Relaxed structures from a DFT study of these cases:
- the reaction Ni* + HCOOH(g) → Ni(HCOO)* + H* (on O) at a top Ni atom (originally bonded to 5 O) on bare NiO(100)
- a top Ni atom (originally bonded to 5 O) carrying 1 HCOO (the surface has 1 H on its O atoms) on bare NiO(100)

They can include metastable forms and reference structures, such as a clean host or a free molecule. Learned potentials proposed many of the starting structures, and made any amorphous part.

A slab (CH2Ni80O82), relaxed in r2SCAN+rVV10 with the first 64 atoms held:
165
Lattice="11.7531 0 0 2.9383 11.7208 0 0 0 27.5" pbc="T T F"
O 0 0.001 6
O 2.938 0.001 6
O 5.876 0.001 6
O 8.815 0.001 6
Ni 1.469 1.471 6.013
Ni 4.407 1.471 6.012
Ni 7.346 1.471 6.012
Ni 10.284 1.471 6.012
O 2.938 2.932 6
O 5.876 2.932 6
O 8.815 2.932 6
O 11.753 2.932 6
Ni 1.469 4.401 6.013
Ni 4.407 4.401 6.013
Ni 7.346 4.401 6.013
Ni 10.284 4.401 6.013
O 2.938 5.862 6
O 5.876 5.862 6
O 8.815 5.862 6
O 11.753 5.862 6
Ni 4.407 7.331 6.013
Ni 7.346 7.331 6.013
Ni 10.284 7.331 6.013
Ni 13.222 7.331 6.013
O 2.938 8.792 6
O 5.877 8.792 6
O 8.815 8.792 6
O 11.753 8.792 6
Ni 4.407 10.261 6.013
Ni 7.346 10.261 6.013
Ni 10.284 10.261 6.013
Ni 13.222 10.261 6.013
Ni 2.938 2.915 8.049
Ni 5.877 2.915 8.049
Ni 8.815 2.915 8.049
Ni 11.753 2.915 8.049
Ni 2.938 5.845 8.049
Ni 5.877 5.845 8.049
Ni 8.815 5.845 8.049
Ni 11.753 5.845 8.049
Ni 2.938 8.775 8.049
Ni 5.877 8.775 8.049
Ni 8.815 8.775 8.049
Ni 11.753 8.775 8.049
Ni 2.938 11.705 8.049
Ni 5.876 11.705 8.049
Ni 8.815 11.705 8.049
Ni 11.753 11.705 8.049
O 1.469 1.448 8.062
O 4.407 1.448 8.061
O 7.346 1.448 8.061
O 10.284 1.448 8.062
O 1.469 4.378 8.062
O 4.407 4.378 8.062
O 7.346 4.378 8.062
O 10.284 4.378 8.062
O 4.407 7.308 8.062
O 7.346 7.308 8.062
O 10.284 7.308 8.062
O 13.222 7.308 8.062
O 4.407 10.238 8.062
O 7.346 10.238 8.062
O 10.284 10.238 8.062
O 13.222 10.238 8.062
Ni 1.471 1.441 10.131
Ni 4.405 1.442 10.132
Ni 7.345 1.442 10.129
Ni 10.284 1.439 10.128
O 2.937 2.911 10.135
O 5.873 2.908 10.132
O 8.817 2.905 10.125
O 11.756 2.909 10.131
Ni 1.469 4.37 10.132
Ni 4.409 4.368 10.141
Ni 7.346 4.371 10.127
Ni 10.284 4.372 10.128
O 2.939 5.838 10.138
O 5.871 5.836 10.128
O 8.817 5.837 10.126
O 11.758 5.837 10.133
Ni 4.409 7.306 10.141
Ni 7.345 7.303 10.127
Ni 10.283 7.302 10.128
Ni 13.223 7.303 10.134
O 2.937 8.762 10.136
O 5.873 8.766 10.132
O 8.816 8.769 10.126
O 11.756 8.764 10.131
Ni 4.406 10.231 10.133
Ni 7.344 10.232 10.13
Ni 10.283 10.234 10.128
Ni 13.225 10.231 10.131
O 2.938 11.696 10.129
O 5.875 11.697 10.13
O 8.814 11.698 10.128
O 11.754 11.695 10.127
O 1.463 1.437 12.197
O 4.405 1.435 12.2
O 7.348 1.432 12.191
O 10.285 1.432 12.193
Ni 2.941 2.9 12.227
Ni 5.875 2.901 12.213
Ni 8.815 2.894 12.207
Ni 11.749 2.892 12.204
O 1.485 4.388 12.216
O 4.388 4.37 12.246
O 7.356 4.357 12.184
O 10.287 4.362 12.195
Ni 2.956 5.824 12.182
Ni 5.877 5.827 12.204
Ni 8.813 5.829 12.204
Ni 11.749 5.829 12.217
O 4.388 7.282 12.247
O 7.354 7.304 12.184
O 10.286 7.298 12.194
O 13.239 7.272 12.22
Ni 2.943 8.753 12.233
Ni 5.874 8.756 12.216
Ni 8.813 8.764 12.207
Ni 11.749 8.763 12.203
O 4.406 10.225 12.203
O 7.345 10.23 12.193
O 10.284 10.228 12.194
O 13.219 10.222 12.199
Ni 2.938 11.685 12.212
Ni 5.875 11.689 12.213
Ni 8.812 11.693 12.209
Ni 11.752 11.688 12.209
Ni 7.346 1.412 14.246
Ni 10.274 1.404 14.246
O 5.903 2.859 14.24
Ni 7.353 4.341 14.236
Ni 10.26 4.342 14.245
O 5.937 5.816 14.191
Ni 7.354 7.281 14.236
Ni 10.26 7.278 14.244
O 5.903 8.772 14.243
Ni 7.348 10.215 14.246
Ni 10.272 10.217 14.245
Ni 13.222 10.217 14.25
Ni 1.47 1.4 14.25
Ni 4.405 1.421 14.253
O 2.916 2.875 14.263
O 8.818 2.877 14.256
O 11.728 2.863 14.252
Ni 1.392 4.272 14.25
O 8.816 5.814 14.251
O 11.724 5.813 14.266
Ni 13.141 7.346 14.257
O 8.816 8.749 14.255
O 2.919 8.753 14.27
O 11.727 8.763 14.252
Ni 4.407 10.202 14.256
O 2.938 11.674 14.26
O 5.875 11.677 14.258
O 8.811 11.678 14.256
O 11.751 11.674 14.258
Ni 4.479 4.323 14.378
Ni 4.479 7.311 14.382
O 2.765 5.812 14.468
H 2.975 5.812 15.415
O 4.518 4.681 16.371
O 4.517 6.95 16.373
C 4.679 5.815 16.898
H 4.966 5.814 17.964

A slab (CH2Ni80O82), relaxed in r2SCAN+rVV10 with the first 64 atoms held:
165
Lattice="11.7531 0 0 2.9383 11.7208 0 0 0 27.5" pbc="T T F"
O 0 0.001 6
O 2.938 0.001 6
O 5.876 0.001 6
O 8.815 0.001 6
Ni 1.469 1.471 6.013
Ni 4.407 1.471 6.012
Ni 7.346 1.471 6.012
Ni 10.284 1.471 6.012
O 2.938 2.932 6
O 5.876 2.932 6
O 8.815 2.932 6
O 11.753 2.932 6
Ni 1.469 4.401 6.013
Ni 4.407 4.401 6.013
Ni 7.346 4.401 6.013
Ni 10.284 4.401 6.013
O 2.938 5.862 6
O 5.876 5.862 6
O 8.815 5.862 6
O 11.753 5.862 6
Ni 4.407 7.331 6.013
Ni 7.346 7.331 6.013
Ni 10.284 7.331 6.013
Ni 13.222 7.331 6.013
O 2.938 8.792 6
O 5.877 8.792 6
O 8.815 8.792 6
O 11.753 8.792 6
Ni 4.407 10.261 6.013
Ni 7.346 10.261 6.013
Ni 10.284 10.261 6.013
Ni 13.222 10.261 6.013
Ni 2.938 2.915 8.049
Ni 5.877 2.915 8.049
Ni 8.815 2.915 8.049
Ni 11.753 2.915 8.049
Ni 2.938 5.845 8.049
Ni 5.877 5.845 8.049
Ni 8.815 5.845 8.049
Ni 11.753 5.845 8.049
Ni 2.938 8.775 8.049
Ni 5.877 8.775 8.049
Ni 8.815 8.775 8.049
Ni 11.753 8.775 8.049
Ni 2.938 11.705 8.049
Ni 5.876 11.705 8.049
Ni 8.815 11.705 8.049
Ni 11.753 11.705 8.049
O 1.469 1.448 8.062
O 4.407 1.448 8.061
O 7.346 1.448 8.061
O 10.284 1.448 8.062
O 1.469 4.378 8.062
O 4.407 4.378 8.062
O 7.346 4.378 8.062
O 10.284 4.378 8.062
O 4.407 7.308 8.062
O 7.346 7.308 8.062
O 10.284 7.308 8.062
O 13.222 7.308 8.062
O 4.407 10.238 8.062
O 7.346 10.238 8.062
O 10.284 10.238 8.062
O 13.222 10.238 8.062
Ni 1.47 1.438 10.135
Ni 4.404 1.44 10.132
Ni 7.345 1.443 10.128
Ni 10.286 1.44 10.131
O 2.939 2.913 10.137
O 5.874 2.911 10.133
O 8.818 2.906 10.129
O 11.761 2.911 10.137
Ni 1.468 4.369 10.135
Ni 4.41 4.369 10.132
Ni 7.345 4.373 10.131
Ni 10.284 4.37 10.131
O 2.935 5.836 10.129
O 5.869 5.834 10.132
O 8.816 5.833 10.128
O 11.756 5.833 10.133
Ni 4.412 7.306 10.138
Ni 7.346 7.3 10.129
Ni 10.284 7.299 10.129
Ni 13.22 7.304 10.128
O 2.939 8.761 10.129
O 5.877 8.764 10.127
O 8.819 8.765 10.126
O 11.757 8.763 10.128
Ni 4.407 10.234 10.142
Ni 7.345 10.233 10.128
Ni 10.283 10.233 10.127
Ni 13.224 10.234 10.128
O 2.935 11.699 10.131
O 5.874 11.7 10.132
O 8.813 11.701 10.125
O 11.749 11.698 10.126
O 1.468 1.442 12.206
O 4.408 1.442 12.198
O 7.344 1.438 12.194
O 10.284 1.437 12.195
Ni 2.937 2.892 12.224
Ni 5.877 2.897 12.208
Ni 8.815 2.896 12.212
Ni 11.754 2.892 12.213
O 1.5 4.394 12.236
O 4.379 4.387 12.225
O 7.344 4.36 12.196
O 10.29 4.361 12.202
Ni 2.949 5.837 12.162
Ni 5.875 5.835 12.226
Ni 8.815 5.825 12.209
Ni 11.752 5.823 12.221
O 4.388 7.265 12.239
O 7.355 7.286 12.187
O 10.288 7.291 12.195
O 13.235 7.261 12.21
Ni 2.942 8.765 12.209
Ni 5.875 8.764 12.201
Ni 8.813 8.759 12.207
Ni 11.749 8.761 12.2
O 4.407 10.226 12.219
O 7.356 10.232 12.184
O 10.284 10.227 12.189
O 13.207 10.228 12.186
Ni 2.945 11.678 12.224
Ni 5.869 11.677 12.225
Ni 8.814 11.691 12.206
Ni 11.751 11.691 12.206
Ni 7.35 1.408 14.245
Ni 10.279 1.404 14.248
Ni 7.353 4.345 14.249
Ni 7.349 7.272 14.24
Ni 10.267 7.275 14.245
Ni 13.157 7.331 14.246
O 2.853 8.734 14.198
O 5.957 8.75 14.189
O 11.726 8.752 14.244
Ni 7.349 10.211 14.241
Ni 10.275 10.21 14.241
Ni 13.22 10.22 14.239
Ni 1.469 1.377 14.257
Ni 4.405 1.396 14.25
O 2.94 2.886 14.276
O 5.884 2.87 14.253
O 8.813 2.879 14.261
O 11.743 2.873 14.258
Ni 1.416 4.281 14.278
Ni 4.461 4.294 14.261
Ni 10.27 4.339 14.251
O 5.879 5.785 14.258
O 8.817 5.81 14.259
O 11.756 5.812 14.277
O 8.823 8.744 14.251
O 5.894 11.687 14.256
O 8.821 11.677 14.255
O 11.744 11.673 14.255
O 14.671 11.687 14.255
Ni 4.46 7.397 14.365
Ni 4.406 10.171 14.406
O 2.897 5.763 14.616
H 3.023 5.923 15.566
O 4.328 7.566 16.336
O 4.382 9.839 16.376
C 4.313 8.702 16.896
H 4.231 8.68 17.996

A slab (CH2Ni80O82), relaxed in r2SCAN+rVV10 with the first 64 atoms held:
165
Lattice="11.7531 0 0 2.9383 11.7208 0 0 0 27.5" pbc="T T F"
O 0 0.001 6
O 2.938 0.001 6
O 5.876 0.001 6
O 8.815 0.001 6
Ni 1.469 1.471 6.013
Ni 4.407 1.471 6.012
Ni 7.346 1.471 6.012
Ni 10.284 1.471 6.012
O 2.938 2.932 6
O 5.876 2.932 6
O 8.815 2.932 6
O 11.753 2.932 6
Ni 1.469 4.401 6.013
Ni 4.407 4.401 6.013
Ni 7.346 4.401 6.013
Ni 10.284 4.401 6.013
O 2.938 5.862 6
O 5.876 5.862 6
O 8.815 5.862 6
O 11.753 5.862 6
Ni 4.407 7.331 6.013
Ni 7.346 7.331 6.013
Ni 10.284 7.331 6.013
Ni 13.222 7.331 6.013
O 2.938 8.792 6
O 5.877 8.792 6
O 8.815 8.792 6
O 11.753 8.792 6
Ni 4.407 10.261 6.013
Ni 7.346 10.261 6.013
Ni 10.284 10.261 6.013
Ni 13.222 10.261 6.013
Ni 2.938 2.915 8.049
Ni 5.877 2.915 8.049
Ni 8.815 2.915 8.049
Ni 11.753 2.915 8.049
Ni 2.938 5.845 8.049
Ni 5.877 5.845 8.049
Ni 8.815 5.845 8.049
Ni 11.753 5.845 8.049
Ni 2.938 8.775 8.049
Ni 5.877 8.775 8.049
Ni 8.815 8.775 8.049
Ni 11.753 8.775 8.049
Ni 2.938 11.705 8.049
Ni 5.876 11.705 8.049
Ni 8.815 11.705 8.049
Ni 11.753 11.705 8.049
O 1.469 1.448 8.062
O 4.407 1.448 8.061
O 7.346 1.448 8.061
O 10.284 1.448 8.062
O 1.469 4.378 8.062
O 4.407 4.378 8.062
O 7.346 4.378 8.062
O 10.284 4.378 8.062
O 4.407 7.308 8.062
O 7.346 7.308 8.062
O 10.284 7.308 8.062
O 13.222 7.308 8.062
O 4.407 10.238 8.062
O 7.346 10.238 8.062
O 10.284 10.238 8.062
O 13.222 10.238 8.062
Ni 1.468 1.44 10.128
Ni 4.409 1.441 10.127
Ni 7.346 1.441 10.129
Ni 10.284 1.44 10.13
O 2.935 2.908 10.129
O 5.879 2.905 10.126
O 8.82 2.912 10.135
O 11.75 2.912 10.131
Ni 1.471 4.369 10.127
Ni 4.41 4.373 10.129
Ni 7.345 4.375 10.133
Ni 10.281 4.37 10.134
O 2.931 5.836 10.128
O 5.879 5.835 10.132
O 8.823 5.837 10.137
O 11.75 5.838 10.129
Ni 4.409 7.302 10.142
Ni 7.344 7.3 10.134
Ni 10.282 7.305 10.133
Ni 13.226 7.307 10.138
O 2.935 8.765 10.129
O 5.879 8.767 10.13
O 8.818 8.762 10.133
O 11.751 8.761 10.134
Ni 4.408 10.23 10.129
Ni 7.344 10.23 10.13
Ni 10.285 10.231 10.131
Ni 13.221 10.231 10.13
O 2.937 11.699 10.128
O 5.877 11.699 10.125
O 8.815 11.695 10.127
O 11.752 11.698 10.128
O 1.469 1.441 12.194
O 4.41 1.432 12.191
O 7.348 1.435 12.195
O 10.281 1.442 12.199
Ni 2.942 2.894 12.202
Ni 5.879 2.897 12.209
Ni 8.813 2.899 12.211
Ni 11.749 2.892 12.217
O 4.409 4.348 12.186
O 1.433 4.376 12.205
O 7.354 4.363 12.2
O 10.313 4.395 12.236
Ni 2.944 5.833 12.206
Ni 5.868 5.835 12.222
Ni 8.813 5.83 12.227
Ni 11.766 5.834 12.162
O 4.413 7.291 12.219
O 7.355 7.296 12.202
O 10.31 7.267 12.23
O 13.195 7.274 12.242
Ni 2.944 8.754 12.204
Ni 5.867 8.751 12.224
Ni 8.81 8.758 12.208
Ni 11.758 8.757 12.229
O 4.411 10.237 12.186
O 7.347 10.226 12.193
O 10.277 10.221 12.197
O 13.214 10.233 12.19
Ni 2.937 11.687 12.208
Ni 5.878 11.688 12.206
Ni 8.814 11.687 12.209
Ni 11.75 11.688 12.209
Ni 1.469 1.396 14.245
Ni 4.413 1.406 14.243
Ni 7.337 1.408 14.247
Ni 10.282 1.399 14.247
O 2.947 2.855 14.245
Ni 1.521 4.278 14.237
Ni 4.419 4.35 14.24
O 2.921 5.727 14.194
O 2.944 8.824 14.192
Ni 4.415 10.206 14.241
Ni 7.335 10.206 14.246
Ni 10.281 10.214 14.248
Ni 13.217 10.212 14.242
O 5.878 2.872 14.259
O 8.802 2.874 14.258
O 11.751 2.886 14.273
Ni 7.326 4.348 14.252
Ni 10.227 4.29 14.277
O 5.889 5.795 14.252
O 8.821 5.82 14.279
Ni 7.31 7.275 14.257
Ni 10.229 7.335 14.269
O 8.799 8.75 14.252
O 5.889 8.762 14.256
O 11.725 8.753 14.263
O 2.936 11.687 14.254
O 5.879 11.678 14.255
O 8.814 11.671 14.258
O 11.747 11.679 14.259
Ni 4.366 7.282 14.404
Ni 13.326 7.341 14.366
O 11.699 5.776 14.617
H 11.868 5.893 15.566
O 13.505 7.202 16.335
O 4.026 7.248 16.374
C 2.889 7.181 16.894
H 2.867 7.095 17.994

A slab (CH2Ni80O82), relaxed in r2SCAN+rVV10 with the first 64 atoms held:
165
Lattice="11.7531 0 0 2.9383 11.7208 0 0 0 27.5" pbc="T T F"
O 0 0.001 6
O 2.938 0.001 6
O 5.876 0.001 6
O 8.815 0.001 6
Ni 1.469 1.471 6.013
Ni 4.407 1.471 6.012
Ni 7.346 1.471 6.012
Ni 10.284 1.471 6.012
O 2.938 2.932 6
O 5.876 2.932 6
O 8.815 2.932 6
O 11.753 2.932 6
Ni 1.469 4.401 6.013
Ni 4.407 4.401 6.013
Ni 7.346 4.401 6.013
Ni 10.284 4.401 6.013
O 2.938 5.862 6
O 5.876 5.862 6
O 8.815 5.862 6
O 11.753 5.862 6
Ni 4.407 7.331 6.013
Ni 7.346 7.331 6.013
Ni 10.284 7.331 6.013
Ni 13.222 7.331 6.013
O 2.938 8.792 6
O 5.877 8.792 6
O 8.815 8.792 6
O 11.753 8.792 6
Ni 4.407 10.261 6.013
Ni 7.346 10.261 6.013
Ni 10.284 10.261 6.013
Ni 13.222 10.261 6.013
Ni 2.938 2.915 8.049
Ni 5.877 2.915 8.049
Ni 8.815 2.915 8.049
Ni 11.753 2.915 8.049
Ni 2.938 5.845 8.049
Ni 5.877 5.845 8.049
Ni 8.815 5.845 8.049
Ni 11.753 5.845 8.049
Ni 2.938 8.775 8.049
Ni 5.877 8.775 8.049
Ni 8.815 8.775 8.049
Ni 11.753 8.775 8.049
Ni 2.938 11.705 8.049
Ni 5.876 11.705 8.049
Ni 8.815 11.705 8.049
Ni 11.753 11.705 8.049
O 1.469 1.448 8.062
O 4.407 1.448 8.061
O 7.346 1.448 8.061
O 10.284 1.448 8.062
O 1.469 4.378 8.062
O 4.407 4.378 8.062
O 7.346 4.378 8.062
O 10.284 4.378 8.062
O 4.407 7.308 8.062
O 7.346 7.308 8.062
O 10.284 7.308 8.062
O 13.222 7.308 8.062
O 4.407 10.238 8.062
O 7.346 10.238 8.062
O 10.284 10.238 8.062
O 13.222 10.238 8.062
Ni 1.467 1.444 10.133
Ni 4.408 1.445 10.135
Ni 7.346 1.443 10.13
Ni 10.285 1.44 10.131
O 2.94 2.899 10.136
O 5.871 2.903 10.133
O 8.815 2.905 10.127
O 11.758 2.903 10.131
Ni 1.472 4.373 10.133
Ni 4.406 4.374 10.135
Ni 7.344 4.373 10.131
Ni 10.284 4.37 10.128
O 2.938 5.833 10.131
O 5.877 5.834 10.129
O 8.816 5.835 10.125
O 11.752 5.834 10.124
Ni 4.407 7.299 10.141
Ni 7.344 7.299 10.128
Ni 10.285 7.301 10.127
Ni 13.223 7.301 10.128
O 2.941 8.769 10.128
O 5.878 8.772 10.128
O 8.814 8.771 10.128
O 11.752 8.769 10.126
Ni 4.403 10.228 10.138
Ni 7.348 10.229 10.127
Ni 10.285 10.235 10.13
Ni 13.223 10.234 10.13
O 2.945 11.699 10.135
O 5.878 11.701 10.128
O 8.809 11.701 10.132
O 11.751 11.699 10.128
O 1.499 1.411 12.23
O 4.377 1.405 12.238
O 7.341 1.439 12.2
O 10.286 1.44 12.197
Ni 2.94 2.902 12.228
Ni 5.876 2.903 12.211
Ni 8.815 2.9 12.211
Ni 11.754 2.899 12.207
O 1.468 4.357 12.198
O 4.408 4.356 12.204
O 7.346 4.362 12.193
O 10.287 4.362 12.193
Ni 2.944 5.838 12.222
Ni 5.871 5.838 12.221
Ni 8.817 5.826 12.206
Ni 11.754 5.826 12.207
O 4.407 7.287 12.218
O 7.362 7.292 12.186
O 10.285 7.297 12.189
O 13.21 7.288 12.185
Ni 5.871 8.747 12.206
Ni 2.94 8.75 12.202
Ni 8.819 8.756 12.202
Ni 11.754 8.76 12.208
O 4.427 10.248 12.241
O 10.279 10.232 12.196
O 13.215 10.234 12.189
O 7.333 10.258 12.207
Ni 2.941 11.682 12.23
Ni 5.867 11.669 12.161
Ni 8.816 11.695 12.22
Ni 11.753 11.693 12.209
Ni 7.359 1.421 14.25
Ni 10.276 1.416 14.247
Ni 7.35 4.357 14.248
Ni 10.28 4.351 14.246
Ni 7.346 7.261 14.237
Ni 10.292 7.27 14.241
Ni 13.221 7.27 14.241
O 2.858 8.739 14.192
O 8.843 8.739 14.246
O 5.961 8.757 14.195
Ni 7.41 10.152 14.239
Ni 10.302 10.206 14.246
Ni 13.217 10.208 14.241
Ni 1.415 1.47 14.268
Ni 4.462 1.482 14.285
O 2.939 2.883 14.281
O 5.887 2.895 14.258
O 8.816 2.888 14.261
O 11.746 2.899 14.253
Ni 1.473 4.365 14.252
Ni 4.408 4.388 14.259
O 2.921 5.801 14.254
O 5.896 5.801 14.253
O 8.825 5.815 14.255
O 11.747 5.812 14.256
O 11.744 8.744 14.252
O 2.937 11.704 14.263
O 8.811 11.678 14.277
O 11.748 11.677 14.259
Ni 4.408 7.327 14.404
Ni 4.355 10.102 14.364
O 2.98 0.005 14.621
H 5.797 11.56 15.571
O 4.491 9.928 16.336
O 4.438 7.655 16.375
C 4.507 8.792 16.895
H 4.589 8.814 17.996
